Relaxed structures from a DFT study of interstitial H near the interface of pseudomorphic Al0.25Ga0.75N on GaN(0001)

They can include metastable forms and reference structures, such as a clean host or a free molecule. Learned potentials proposed many of the starting structures, and made any amorphous part.

A periodic cell (Al20Ga140HN160, charge -1), relaxed in r2SCAN:
321
Lattice="12.7344 0 0 0 11.0283 0 0 0 25.7721" pbc="T T T"
N 1.512 4.557 0.643
N 4.851 4.557 0.643
N 3.182 7.449 0.645
N 6.381 1.832 0.713
N 9.549 1.833 0.67
N 12.718 1.832 0.713
N 3.182 1.888 0.686
N 7.971 4.596 0.713
N 11.127 4.597 0.713
N 0.031 7.338 0.686
N 6.333 7.338 0.686
N 9.55 7.349 0.721
N 1.585 10.14 0.716
N 4.78 10.14 0.716
N 7.958 10.098 0.719
N 11.141 10.098 0.719
Ga 7.963 0.912 1.34
Ga 11.136 0.912 1.34
Ga 1.605 0.955 1.34
Ga 4.759 0.955 1.34
Ga 6.385 3.671 1.337
Ga 9.549 3.671 1.34
Ga 12.714 3.671 1.337
Ga 7.931 6.44 1.339
Ga 11.167 6.44 1.339
Ga 0.014 9.17 1.339
Ga 3.182 9.224 1.337
Ga 6.35 9.17 1.339
Ga 3.182 3.805 1.373
Ga 1.693 6.379 1.372
Ga 4.671 6.38 1.372
Ga 9.549 9.182 1.353
H 3.182 5.519 2.002
N 1.588 0.916 3.303
N 4.776 0.916 3.303
N 7.961 0.927 3.299
N 11.137 0.927 3.299
N 0 3.681 3.3
N 6.363 3.681 3.3
N 9.549 3.678 3.3
N 7.962 6.438 3.301
N 11.136 6.438 3.301
N 3.182 9.192 3.301
N 6.373 9.198 3.301
N 9.549 9.195 3.309
N 12.725 9.197 3.301
N 3.182 3.63 3.355
N 1.547 6.462 3.354
N 4.816 6.462 3.354
Ga 0.002 1.844 3.929
Ga 6.362 1.844 3.929
Ga 9.549 1.845 3.934
Ga 1.601 4.605 3.933
Ga 4.763 4.605 3.933
Ga 7.954 4.601 3.929
Ga 11.144 4.601 3.929
Ga 3.182 7.345 3.933
Ga 9.549 7.353 3.931
Ga 1.588 10.107 3.928
Ga 4.776 10.107 3.928
Ga 7.957 10.118 3.931
Ga 11.141 10.118 3.931
Ga 3.182 1.819 3.951
Ga 6.385 7.367 3.951
Ga 12.713 7.367 3.951
N 3.182 1.828 5.913
N 6.366 1.841 5.892
N 9.549 1.843 5.893
N 12.732 1.841 5.892
N 1.588 4.597 5.901
N 4.776 4.597 5.902
N 7.958 4.599 5.892
N 11.141 4.599 5.892
N 3.182 7.357 5.902
N 6.377 7.362 5.913
N 9.549 7.356 5.894
N 12.721 7.362 5.913
N 1.588 10.11 5.893
N 4.776 10.11 5.893
N 7.959 10.116 5.893
N 11.139 10.116 5.893
Ga 1.587 0.918 6.527
Ga 4.776 0.918 6.527
Ga 7.957 0.924 6.522
Ga 11.141 0.924 6.522
Ga 3.182 3.676 6.52
Ga 6.365 3.68 6.524
Ga 9.549 3.681 6.521
Ga 12.733 3.68 6.524
Ga 1.587 6.438 6.52
Ga 4.776 6.438 6.52
Ga 7.961 6.436 6.529
Ga 11.137 6.436 6.529
Ga 3.182 9.193 6.524
Ga 6.368 9.197 6.529
Ga 9.549 9.194 6.523
Ga 12.73 9.197 6.529
N 1.587 0.92 8.487
N 4.776 0.92 8.487
N 7.958 0.922 8.482
N 11.14 0.922 8.482
N 3.182 3.678 8.484
N 6.367 3.678 8.487
N 9.549 3.679 8.482
N 12.731 3.678 8.487
N 1.589 6.436 8.484
N 4.774 6.436 8.484
N 7.959 6.434 8.488
N 11.138 6.434 8.488
N 3.182 9.195 8.488
N 6.366 9.195 8.488
N 9.549 9.193 8.486
N 12.731 9.195 8.488
Ga 3.182 1.84 9.111
Ga 6.366 1.839 9.116
Ga 9.549 1.841 9.112
Ga 12.732 1.839 9.116
Ga 1.591 4.598 9.112
Ga 4.772 4.598 9.112
Ga 7.959 4.597 9.117
Ga 11.139 4.597 9.117
Ga 3.182 7.353 9.113
Ga 6.365 7.355 9.112
Ga 9.549 7.354 9.118
Ga 12.732 7.355 9.112
Ga 1.589 10.112 9.118
Ga 4.775 10.112 9.118
Ga 7.957 10.114 9.117
Ga 11.141 10.114 9.117
N 3.182 1.839 11.068
N 6.366 1.837 11.075
N 9.549 1.84 11.068
N 12.732 1.837 11.075
N 1.592 4.598 11.073
N 4.772 4.598 11.073
N 7.96 4.598 11.075
N 11.138 4.598 11.075
N 3.182 7.351 11.073
N 6.366 7.354 11.069
N 9.549 7.352 11.076
N 12.732 7.354 11.069
N 1.588 10.112 11.076
N 4.776 10.112 11.076
N 7.956 10.113 11.075
N 11.142 10.113 11.075
Ga 1.592 0.922 11.709
Ga 4.772 0.922 11.709
Ga 7.959 0.922 11.71
Ga 11.139 0.922 11.71
Ga 3.182 3.676 11.707
Ga 6.365 3.678 11.698
Ga 9.549 3.676 11.71
Ga 12.733 3.678 11.698
Ga 1.588 6.436 11.708
Ga 4.775 6.436 11.708
Ga 7.955 6.436 11.71
Ga 11.143 6.436 11.71
Ga 3.182 9.191 11.699
Ga 6.366 9.19 11.71
Ga 9.549 9.193 11.7
Ga 12.732 9.19 11.709
N 6.365 3.677 13.646
N 12.732 3.677 13.646
N 3.182 9.191 13.646
N 9.549 9.191 13.647
N 1.621 0.938 13.67
N 4.743 0.938 13.67
N 7.989 0.938 13.67
N 11.109 0.938 13.67
N 3.182 3.641 13.668
N 9.549 3.641 13.671
N 1.559 6.452 13.669
N 4.805 6.452 13.669
N 7.926 6.452 13.67
N 11.172 6.452 13.67
N 6.366 9.155 13.67
N 12.732 9.155 13.67
Al 3.182 1.839 14.272
Ga 6.366 1.839 14.285
Al 9.549 1.839 14.274
Ga 12.732 1.839 14.285
Ga 1.59 4.596 14.284
Ga 4.774 4.596 14.284
Ga 7.957 4.596 14.286
Ga 11.141 4.596 14.286
Ga 3.182 7.353 14.285
Al 6.366 7.353 14.273
Ga 9.549 7.354 14.286
Al 12.733 7.353 14.273
Ga 1.59 10.11 14.285
Ga 4.774 10.11 14.285
Ga 7.958 10.11 14.287
Ga 11.14 10.11 14.287
N 3.182 1.839 16.163
N 9.549 1.838 16.166
N 6.367 1.874 16.24
N 12.732 1.874 16.24
N 1.559 4.578 16.239
N 4.805 4.578 16.239
N 7.927 4.578 16.24
N 11.171 4.578 16.24
N 3.182 7.389 16.24
N 6.366 7.353 16.165
N 9.549 7.389 16.24
N 12.732 7.353 16.165
N 1.621 10.092 16.239
N 4.743 10.092 16.239
N 7.989 10.092 16.241
N 11.109 10.092 16.241
Ga 1.596 0.924 16.845
Ga 4.768 0.923 16.845
Ga 7.964 0.923 16.848
Ga 11.134 0.923 16.848
Ga 3.182 3.67 16.845
Al 6.366 3.677 16.842
Ga 9.549 3.669 16.847
Al 12.732 3.677 16.842
Ga 1.584 6.438 16.846
Ga 4.78 6.438 16.846
Ga 7.952 6.438 16.847
Ga 11.147 6.438 16.847
Al 3.182 9.192 16.842
Ga 6.366 9.184 16.847
Al 9.549 9.191 16.845
Ga 12.732 9.184 16.847
N 6.367 3.676 18.729
N 12.731 3.676 18.729
N 3.182 9.194 18.73
N 9.549 9.19 18.734
N 1.623 0.94 18.797
N 4.741 0.94 18.797
N 7.992 0.937 18.801
N 11.107 0.937 18.801
N 3.182 3.639 18.797
N 9.549 3.637 18.799
N 1.556 6.454 18.798
N 4.808 6.455 18.798
N 7.925 6.454 18.799
N 11.173 6.454 18.799
N 6.367 9.154 18.799
N 12.732 9.154 18.799
Al 3.182 1.839 19.405
Ga 6.366 1.844 19.408
Al 9.549 1.838 19.41
Ga 12.733 1.844 19.408
Ga 1.584 4.593 19.406
Ga 4.78 4.593 19.406
Ga 7.953 4.594 19.409
Ga 11.145 4.594 19.409
Ga 3.182 7.362 19.406
Al 6.367 7.354 19.407
Ga 9.549 7.359 19.415
Al 12.732 7.354 19.407
Ga 1.594 10.109 19.409
Ga 4.77 10.109 19.409
Ga 7.963 10.106 19.415
Ga 11.135 10.105 19.415
N 3.182 1.838 21.287
N 9.55 1.838 21.295
N 6.369 7.356 21.29
N 12.73 7.356 21.29
N 6.367 1.874 21.359
N 12.732 1.874 21.359
N 1.554 4.577 21.355
N 4.81 4.577 21.355
N 7.929 4.581 21.359
N 11.17 4.581 21.359
N 3.182 7.397 21.355
N 9.55 7.391 21.368
N 1.619 10.097 21.36
N 4.745 10.097 21.36
N 7.991 10.089 21.368
N 11.108 10.089 21.368
Ga 1.599 0.929 21.979
Ga 4.766 0.929 21.979
Ga 7.964 0.922 21.977
Ga 11.135 0.922 21.977
Ga 3.182 3.67 21.965
Al 6.372 3.675 21.962
Ga 9.549 3.67 21.976
Al 12.727 3.675 21.962
Ga 1.583 6.441 21.966
Ga 4.782 6.441 21.966
Ga 7.948 6.44 21.981
Ga 11.15 6.44 21.981
Ga 0.001 9.182 21.982
Al 3.182 9.202 21.964
Ga 6.364 9.182 21.981
Al 9.549 9.19 21.98
N 6.384 3.669 23.84
N 12.714 3.669 23.84
N 3.182 9.219 23.841
N 7.994 0.935 23.929
N 11.105 0.934 23.929
N 1.627 0.953 23.93
N 4.737 0.953 23.93
N 3.182 3.643 23.905
N 9.549 3.634 23.926
N 1.557 6.457 23.907
N 4.808 6.457 23.907
N 7.918 6.457 23.934
N 11.181 6.457 23.934
N 0.003 9.149 23.934
N 6.361 9.149 23.934
N 9.549 9.188 23.869
Ga 6.368 1.847 24.536
Al 9.55 1.836 24.545
Ga 12.73 1.847 24.536
Ga 1.572 4.589 24.506
Ga 4.792 4.589 24.506
Ga 7.953 4.593 24.536
Ga 11.145 4.593 24.536
Ga 3.182 7.38 24.507
Ga 9.55 7.354 24.544
Ga 1.597 10.12 24.54
Ga 4.767 10.12 24.54
Ga 7.959 10.102 24.541
Ga 11.14 10.102 24.541
Al 3.182 1.863 24.564
Al 0.015 7.347 24.565
Al 6.35 7.347 24.564

A periodic cell (Al20Ga140HN160, charge +1), relaxed in r2SCAN:
321
Lattice="12.7344 0 0 0 11.0283 0 0 0 25.7721" pbc="T T T"
N 6.365 7.307 0.639
N 3.181 1.83 0.664
N 6.365 1.828 0.714
N 9.55 1.83 0.664
N 12.732 1.835 0.708
N 1.588 4.589 0.707
N 4.774 4.583 0.707
N 7.956 4.583 0.707
N 11.142 4.589 0.707
N 3.18 7.349 0.705
N 9.55 7.349 0.705
N 12.732 7.348 0.662
N 1.591 10.104 0.707
N 4.769 10.097 0.699
N 7.962 10.097 0.699
N 11.139 10.104 0.708
Ga 6.365 9.131 1.167
Ga 1.591 0.917 1.331
Ga 4.761 0.918 1.324
Ga 7.969 0.918 1.324
Ga 11.139 0.917 1.331
Ga 3.177 3.665 1.327
Ga 6.365 3.668 1.34
Ga 9.553 3.665 1.327
Ga 12.732 3.671 1.341
Ga 1.581 6.429 1.328
Ga 4.765 6.42 1.315
Ga 7.965 6.42 1.315
Ga 11.149 6.429 1.328
Ga 3.174 9.182 1.336
Ga 9.556 9.182 1.336
Ga 12.732 9.179 1.327
H 6.364 10.288 2.891
N 6.365 9.322 3.247
N 1.592 0.922 3.291
N 4.771 0.907 3.296
N 7.959 0.907 3.296
N 11.137 0.922 3.291
N 3.184 3.682 3.286
N 6.365 3.677 3.297
N 9.545 3.682 3.286
N 12.732 3.676 3.295
N 1.586 6.431 3.287
N 11.143 6.431 3.287
N 4.778 6.459 3.279
N 7.952 6.459 3.279
N 3.154 9.181 3.295
N 9.576 9.181 3.295
N 12.732 9.183 3.286
Ga 6.365 1.843 3.943
Ga 12.732 1.841 3.931
Ga 3.174 1.851 3.933
Ga 9.556 1.851 3.933
Ga 1.586 4.595 3.929
Ga 4.771 4.596 3.928
Ga 7.959 4.596 3.928
Ga 11.144 4.595 3.929
Ga 3.164 7.347 3.935
Ga 6.365 7.292 3.944
Ga 9.566 7.347 3.935
Ga 12.732 7.349 3.934
Ga 1.565 10.114 3.933
Ga 11.165 10.114 3.933
Ga 4.639 10.134 4.01
Ga 8.09 10.134 4.009
N 3.183 1.845 5.884
N 6.365 1.843 5.891
N 9.548 1.845 5.884
N 12.732 1.841 5.883
N 1.59 4.599 5.882
N 4.775 4.608 5.879
N 7.955 4.608 5.879
N 11.141 4.599 5.882
N 3.179 7.358 5.885
N 6.365 7.381 5.863
N 9.551 7.358 5.885
N 12.732 7.356 5.885
N 1.588 10.114 5.886
N 4.761 10.116 5.917
N 7.97 10.116 5.917
N 11.142 10.114 5.886
Ga 1.588 0.925 6.529
Ga 4.77 0.939 6.545
Ga 7.96 0.939 6.545
Ga 11.142 0.925 6.529
Ga 3.18 3.685 6.527
Ga 6.365 3.687 6.528
Ga 9.55 3.685 6.527
Ga 12.732 3.679 6.527
Ga 1.586 6.433 6.529
Ga 4.766 6.442 6.527
Ga 7.964 6.442 6.527
Ga 11.144 6.433 6.529
Ga 6.365 9.207 6.539
Ga 12.732 9.193 6.532
Ga 3.162 9.187 6.552
Ga 9.568 9.187 6.552
N 1.59 0.923 8.478
N 4.773 0.925 8.486
N 7.957 0.925 8.486
N 11.14 0.923 8.478
N 3.183 3.682 8.476
N 6.365 3.682 8.478
N 9.547 3.682 8.476
N 12.732 3.68 8.479
N 1.59 6.437 8.477
N 4.776 6.441 8.472
N 7.954 6.441 8.472
N 11.14 6.437 8.477
N 3.178 9.193 8.492
N 6.365 9.197 8.479
N 9.552 9.193 8.492
N 12.732 9.194 8.48
Ga 3.179 1.845 9.123
Ga 6.365 1.845 9.128
Ga 9.551 1.845 9.123
Ga 12.732 1.841 9.121
Ga 1.59 4.599 9.121
Ga 4.772 4.601 9.12
Ga 7.958 4.601 9.12
Ga 11.14 4.599 9.121
Ga 3.18 7.352 9.126
Ga 6.365 7.358 9.123
Ga 9.55 7.352 9.126
Ga 12.732 7.356 9.121
Ga 1.585 10.116 9.128
Ga 4.773 10.115 9.127
Ga 7.958 10.115 9.127
Ga 11.145 10.116 9.128
N 3.181 1.842 11.069
N 6.365 1.84 11.075
N 9.549 1.842 11.069
N 12.732 1.838 11.072
N 1.592 4.599 11.071
N 4.771 4.601 11.07
N 7.959 4.6 11.07
N 11.138 4.599 11.072
N 3.182 7.351 11.074
N 6.365 7.356 11.068
N 9.548 7.351 11.074
N 12.732 7.355 11.068
N 1.587 10.114 11.076
N 4.776 10.113 11.075
N 7.954 10.114 11.075
N 11.143 10.114 11.076
Ga 1.591 0.923 11.717
Ga 4.771 0.923 11.717
Ga 7.959 0.923 11.717
Ga 11.139 0.923 11.717
Ga 3.181 3.678 11.716
Ga 6.365 3.681 11.705
Ga 9.549 3.678 11.716
Ga 12.732 3.678 11.704
Ga 1.588 6.436 11.716
Ga 4.775 6.436 11.717
Ga 7.955 6.436 11.717
Ga 11.143 6.436 11.716
Ga 3.181 9.192 11.706
Ga 6.365 9.191 11.718
Ga 9.549 9.192 11.706
Ga 12.732 9.19 11.718
N 6.365 3.678 13.648
N 12.732 3.677 13.647
N 3.181 9.191 13.649
N 9.548 9.191 13.649
N 1.621 0.938 13.672
N 4.742 0.938 13.672
N 7.988 0.938 13.672
N 11.109 0.938 13.672
N 3.182 3.642 13.671
N 9.548 3.642 13.671
N 1.559 6.452 13.672
N 4.805 6.452 13.672
N 7.926 6.452 13.672
N 11.171 6.452 13.672
N 6.365 9.155 13.673
N 12.732 9.155 13.673
Al 3.182 1.839 14.277
Ga 6.365 1.839 14.29
Al 9.549 1.839 14.277
Ga 12.732 1.84 14.29
Ga 1.589 4.595 14.289
Ga 4.773 4.596 14.29
Ga 7.957 4.596 14.29
Ga 11.141 4.595 14.289
Ga 3.181 7.353 14.29
Al 6.365 7.353 14.278
Ga 9.549 7.353 14.29
Al 12.732 7.352 14.277
Ga 1.59 10.11 14.29
Ga 4.773 10.11 14.291
Ga 7.957 10.11 14.291
Ga 11.14 10.11 14.29
N 3.182 1.837 16.169
N 9.549 1.837 16.169
N 6.365 1.873 16.245
N 12.732 1.873 16.244
N 1.559 4.576 16.244
N 4.804 4.576 16.245
N 7.926 4.576 16.245
N 11.171 4.576 16.244
N 3.182 7.387 16.245
N 6.365 7.351 16.171
N 9.549 7.387 16.245
N 12.732 7.351 16.169
N 1.621 10.09 16.245
N 4.742 10.09 16.245
N 7.988 10.09 16.245
N 11.109 10.09 16.245
Ga 1.596 0.922 16.847
Ga 4.767 0.921 16.848
Ga 7.963 0.921 16.848
Ga 11.134 0.921 16.847
Ga 3.181 3.668 16.847
Al 6.365 3.675 16.843
Ga 9.549 3.668 16.847
Al 12.732 3.675 16.843
Ga 1.583 6.435 16.847
Ga 4.779 6.435 16.848
Ga 7.951 6.435 16.848
Ga 11.147 6.435 16.847
Al 3.181 9.189 16.844
Ga 6.365 9.182 16.849
Al 9.549 9.189 16.844
Ga 12.732 9.182 16.847
N 6.365 3.673 18.735
N 12.732 3.673 18.735
N 3.181 9.188 18.736
N 9.548 9.188 18.736
N 1.622 0.935 18.804
N 4.74 0.935 18.806
N 7.99 0.935 18.806
N 11.108 0.935 18.804
N 3.181 3.635 18.805
N 9.549 3.635 18.805
N 1.556 6.449 18.804
N 4.806 6.449 18.806
N 7.924 6.449 18.806
N 11.174 6.449 18.804
N 6.365 9.149 18.807
N 12.732 9.149 18.804
Al 3.181 1.835 19.405
Ga 6.365 1.841 19.405
Al 9.55 1.835 19.405
Ga 12.732 1.842 19.406
Ga 1.584 4.589 19.405
Ga 4.779 4.587 19.405
Ga 7.952 4.587 19.405
Ga 11.146 4.589 19.405
Al 6.365 7.348 19.406
Al 12.732 7.349 19.404
Ga 3.18 7.355 19.404
Ga 9.55 7.355 19.404
Ga 1.594 10.104 19.405
Ga 4.767 10.103 19.406
Ga 7.963 10.103 19.406
Ga 11.136 10.103 19.405
N 3.181 1.833 21.296
N 9.55 1.833 21.296
N 6.365 7.346 21.299
N 12.732 7.348 21.296
N 6.365 1.871 21.366
N 12.732 1.872 21.366
N 1.556 4.571 21.366
N 4.806 4.569 21.365
N 7.924 4.569 21.365
N 11.174 4.571 21.366
N 3.18 7.385 21.364
N 9.55 7.385 21.364
N 1.622 10.086 21.365
N 4.74 10.085 21.369
N 7.99 10.086 21.369
N 11.108 10.086 21.365
Ga 1.595 0.918 21.964
Ga 4.766 0.92 21.962
Ga 7.964 0.92 21.962
Ga 11.135 0.918 21.964
Ga 3.18 3.663 21.964
Al 6.365 3.671 21.966
Ga 9.55 3.663 21.964
Al 12.732 3.671 21.966
Ga 1.582 6.431 21.963
Ga 4.775 6.429 21.957
Ga 7.955 6.429 21.957
Ga 11.148 6.431 21.963
Al 3.178 9.184 21.962
Ga 6.365 9.178 21.962
Al 9.552 9.184 21.962
Ga 12.732 9.178 21.964
N 1.624 0.933 23.926
N 4.737 0.936 23.925
N 7.992 0.936 23.925
N 11.106 0.933 23.926
N 3.179 3.629 23.925
N 9.55 3.629 23.925
N 6.365 3.668 23.864
N 12.732 3.67 23.862
N 1.554 6.447 23.924
N 4.802 6.441 23.919
N 7.928 6.441 23.919
N 11.176 6.447 23.924
N 6.365 9.14 23.933
N 12.732 9.144 23.925
N 3.176 9.183 23.859
N 9.553 9.183 23.859
Al 3.178 1.833 24.531
Ga 6.365 1.835 24.523
Al 9.552 1.833 24.531
Ga 12.732 1.838 24.523
Ga 1.584 4.587 24.521
Ga 4.774 4.582 24.519
Ga 7.956 4.582 24.519
Ga 11.146 4.587 24.521
Ga 3.178 7.349 24.517
Al 6.365 7.327 24.501
Ga 9.552 7.349 24.517
Al 12.732 7.347 24.531
Ga 1.59 10.103 24.521
Ga 4.759 10.105 24.502
Ga 7.971 10.105 24.503
Ga 11.14 10.103 24.521

A periodic cell (Al20Ga140HN160, net moment 1 μB), relaxed in r2SCAN:
321
Lattice="12.7344 0 0 0 11.0283 0 0 0 25.7721" pbc="T T T"
N 6.377 7.348 0.646
N 0 1.84 0.703
N 3.182 1.839 0.658
N 6.366 1.841 0.701
N 9.553 1.838 0.655
N 1.59 4.596 0.704
N 4.779 4.594 0.704
N 7.959 4.591 0.702
N 11.146 4.593 0.703
N 0.004 7.351 0.658
N 3.191 7.357 0.709
N 9.555 7.351 0.701
N 1.596 10.109 0.705
N 4.777 10.114 0.694
N 7.992 10.124 0.681
N 11.147 10.107 0.702
Ga 6.406 9.205 1.18
Ga 1.595 0.924 1.329
Ga 4.768 0.93 1.322
Ga 7.966 0.934 1.314
Ga 11.139 0.92 1.326
Ga 0.001 3.675 1.341
Ga 3.181 3.673 1.326
Ga 6.369 3.677 1.339
Ga 9.555 3.669 1.325
Ga 1.59 6.436 1.33
Ga 4.784 6.43 1.323
Ga 7.963 6.429 1.321
Ga 11.154 6.432 1.327
Ga 0.003 9.181 1.326
Ga 3.181 9.195 1.335
Ga 9.565 9.183 1.327
H 5.383 8.629 2.925
N 6.242 9.113 3.232
N 1.587 0.918 3.287
N 7.936 0.901 3.277
N 11.132 0.909 3.283
N 4.76 0.953 3.284
N 3.176 3.683 3.283
N 6.367 3.677 3.294
N 9.553 3.656 3.282
N 12.733 3.672 3.293
N 1.595 6.439 3.288
N 4.791 6.44 3.293
N 7.982 6.407 3.283
N 11.148 6.427 3.285
N 3.191 9.198 3.301
N 9.523 9.175 3.284
N 12.724 9.181 3.284
Ga 6.358 1.849 3.936
Ga 9.55 1.829 3.93
Ga 12.725 1.834 3.928
Ga 3.157 1.861 3.936
Ga 1.584 4.599 3.93
Ga 4.766 4.586 3.93
Ga 7.972 4.566 3.933
Ga 11.142 4.587 3.929
Ga 0 7.346 3.934
Ga 3.179 7.349 3.944
Ga 9.564 7.334 3.935
Ga 1.571 10.109 3.929
Ga 8.008 10.137 3.946
Ga 11.14 10.103 3.927
Ga 6.419 7.22 4.008
Ga 4.683 10.22 4.007
N 3.173 1.837 5.887
N 6.357 1.835 5.886
N 9.538 1.825 5.881
N 12.724 1.831 5.882
N 1.585 4.593 5.883
N 4.769 4.591 5.884
N 7.956 4.587 5.885
N 11.135 4.587 5.882
N 3.18 7.35 5.892
N 6.369 7.336 5.916
N 9.546 7.343 5.885
N 12.729 7.347 5.885
N 1.581 10.105 5.883
N 4.761 10.117 5.915
N 7.933 10.093 5.866
N 11.127 10.101 5.878
Ga 1.58 0.915 6.528
Ga 7.945 0.917 6.529
Ga 11.135 0.911 6.525
Ga 3.173 3.676 6.53
Ga 6.362 3.675 6.532
Ga 9.548 3.665 6.528
Ga 12.728 3.67 6.526
Ga 1.584 6.428 6.53
Ga 4.76 6.42 6.544
Ga 11.142 6.423 6.528
Ga 3.161 9.183 6.543
Ga 6.351 9.181 6.538
Ga 9.544 9.177 6.528
Ga 12.723 9.184 6.526
Ga 4.764 0.936 6.552
Ga 7.971 6.415 6.551
N 1.585 0.914 8.479
N 4.768 0.918 8.492
N 7.951 0.91 8.476
N 11.136 0.913 8.476
N 3.178 3.673 8.481
N 6.362 3.672 8.484
N 9.545 3.668 8.478
N 12.729 3.671 8.48
N 1.587 6.429 8.481
N 4.769 6.427 8.488
N 7.957 6.425 8.492
N 11.137 6.427 8.479
N 3.175 9.186 8.489
N 6.359 9.184 8.481
N 9.54 9.185 8.478
N 12.726 9.186 8.477
Ga 3.172 1.836 9.124
Ga 6.363 1.834 9.127
Ga 9.545 1.831 9.117
Ga 12.727 1.832 9.119
Ga 1.586 4.591 9.121
Ga 4.768 4.589 9.127
Ga 7.957 4.586 9.127
Ga 11.136 4.589 9.12
Ga 3.176 7.345 9.127
Ga 6.362 7.345 9.124
Ga 9.549 7.346 9.126
Ga 12.729 7.348 9.119
Ga 1.58 10.107 9.124
Ga 4.768 10.106 9.127
Ga 7.951 10.104 9.125
Ga 11.136 10.105 9.119
N 3.177 1.834 11.073
N 6.363 1.831 11.078
N 9.545 1.833 11.068
N 12.728 1.831 11.073
N 1.589 4.592 11.075
N 4.768 4.592 11.078
N 7.957 4.591 11.078
N 11.135 4.592 11.074
N 3.178 7.345 11.078
N 6.362 7.348 11.072
N 9.547 7.346 11.077
N 12.729 7.348 11.069
N 1.583 10.107 11.076
N 4.772 10.106 11.077
N 7.951 10.106 11.075
N 11.138 10.106 11.072
Ga 1.587 0.916 11.716
Ga 4.768 0.916 11.716
Ga 7.956 0.915 11.716
Ga 11.136 0.915 11.713
Ga 3.177 3.671 11.716
Ga 6.362 3.672 11.707
Ga 9.547 3.669 11.715
Ga 12.729 3.672 11.702
Ga 1.584 6.43 11.715
Ga 4.772 6.43 11.717
Ga 7.954 6.429 11.716
Ga 11.14 6.429 11.715
Ga 3.177 9.186 11.705
Ga 6.362 9.184 11.717
Ga 9.546 9.186 11.704
Ga 12.728 9.184 11.714
N 12.731 3.672 13.648
N 9.547 9.187 13.65
N 1.619 0.934 13.674
N 4.741 0.933 13.674
N 7.987 0.933 13.674
N 11.108 0.933 13.672
N 3.18 3.637 13.674
N 9.548 3.636 13.673
N 6.364 3.672 13.652
N 1.557 6.448 13.674
N 4.803 6.448 13.675
N 7.925 6.448 13.674
N 11.17 6.447 13.673
N 3.18 9.187 13.65
N 6.364 9.151 13.675
N 12.73 9.151 13.673
Al 3.18 1.835 14.276
Ga 6.364 1.835 14.289
Al 9.548 1.834 14.276
Ga 12.731 1.835 14.287
Ga 1.587 4.591 14.288
Ga 4.772 4.592 14.289
Ga 7.956 4.591 14.288
Ga 11.14 4.591 14.287
Ga 3.18 7.349 14.289
Al 6.364 7.349 14.277
Ga 9.548 7.349 14.288
Al 12.731 7.349 14.275
Ga 1.588 10.106 14.288
Ga 4.771 10.106 14.289
Ga 7.956 10.105 14.289
Ga 11.139 10.106 14.288
N 3.181 1.835 16.169
N 9.549 1.835 16.169
N 6.365 1.871 16.245
N 12.732 1.871 16.243
N 1.558 4.574 16.244
N 4.804 4.575 16.245
N 7.926 4.574 16.244
N 11.172 4.574 16.244
N 6.365 7.35 16.17
N 12.732 7.35 16.168
N 3.182 7.385 16.245
N 9.549 7.385 16.244
N 1.621 10.089 16.244
N 4.742 10.088 16.245
N 7.988 10.089 16.245
N 11.11 10.089 16.244
Ga 1.596 0.92 16.845
Ga 4.767 0.92 16.846
Ga 7.963 0.92 16.845
Ga 11.135 0.92 16.845
Ga 3.181 3.667 16.845
Al 6.365 3.674 16.841
Ga 9.549 3.667 16.845
Al 12.732 3.673 16.841
Ga 1.584 6.434 16.845
Ga 4.779 6.434 16.846
Ga 7.951 6.434 16.845
Ga 11.147 6.434 16.845
Al 3.181 9.188 16.842
Ga 6.365 9.181 16.846
Al 9.549 9.188 16.841
Ga 12.732 9.18 16.845
N -0.001 3.674 18.733
N 6.366 3.675 18.732
N 3.183 9.188 18.733
N 9.55 9.188 18.733
N 1.624 0.936 18.802
N 4.741 0.936 18.803
N 7.992 0.936 18.803
N 11.11 0.936 18.802
N 3.183 3.636 18.802
N 9.551 3.636 18.801
N 1.558 6.45 18.802
N 4.808 6.451 18.803
N 7.925 6.45 18.803
N 11.176 6.45 18.802
N 0 9.15 18.802
N 6.367 9.15 18.804
Ga 0 1.843 19.403
Al 3.182 1.837 19.402
Ga 6.366 1.843 19.401
Al 9.552 1.837 19.401
Ga 1.585 4.59 19.404
Ga 4.78 4.59 19.403
Ga 7.953 4.589 19.402
Ga 11.148 4.59 19.403
Al 0 7.35 19.402
Ga 3.183 7.357 19.403
Al 6.367 7.35 19.403
Ga 9.552 7.356 19.401
Ga 1.597 10.105 19.403
Ga 4.769 10.104 19.404
Ga 7.965 10.104 19.403
Ga 11.138 10.104 19.402
N 3.183 1.838 21.291
N 9.553 1.838 21.29
N 0.002 7.351 21.292
N 6.368 7.351 21.294
N 0.001 1.875 21.362
N 6.367 1.876 21.36
N 1.559 4.575 21.363
N 4.808 4.575 21.362
N 7.927 4.574 21.36
N 11.177 4.575 21.361
N 3.184 7.389 21.362
N 9.553 7.388 21.36
N 1.625 10.09 21.362
N 4.743 10.089 21.364
N 7.994 10.089 21.364
N 11.113 10.089 21.36
Ga 1.598 0.922 21.962
Ga 4.768 0.925 21.958
Ga 7.967 0.926 21.955
Ga 11.138 0.922 21.961
Al 0.001 3.675 21.964
Ga 3.183 3.668 21.963
Al 6.367 3.676 21.962
Ga 9.553 3.668 21.961
Ga 1.586 6.436 21.963
Ga 4.78 6.435 21.96
Ga 7.956 6.434 21.957
Ga 11.152 6.435 21.962
Ga 0.002 9.181 21.962
Al 3.182 9.188 21.961
Ga 6.368 9.182 21.959
Al 9.556 9.187 21.957
N 1.628 0.939 23.921
N 4.74 0.944 23.917
N 7.996 0.946 23.914
N 11.11 0.938 23.92
N 3.184 3.636 23.921
N 9.554 3.636 23.919
N 0.002 3.675 23.857
N 6.368 3.677 23.856
N 7.93 6.449 23.916
N 1.56 6.453 23.922
N 4.81 6.451 23.919
N 11.182 6.452 23.92
N 0.004 9.148 23.92
N 3.183 9.189 23.856
N 6.371 9.151 23.926
N 9.56 9.186 23.851
Ga 0.001 1.843 24.521
Al 3.182 1.84 24.529
Ga 6.367 1.844 24.516
Al 9.555 1.84 24.526
Ga 1.588 4.593 24.522
Ga 4.779 4.591 24.519
Ga 7.958 4.59 24.518
Ga 11.149 4.592 24.52
Al 6.372 7.342 24.512
Al 0.003 7.351 24.53
Ga 3.185 7.356 24.522
Ga 9.556 7.353 24.515
Ga 1.596 10.108 24.52
Ga 4.765 10.114 24.502
Ga 7.98 10.115 24.488
Ga 11.145 10.107 24.517
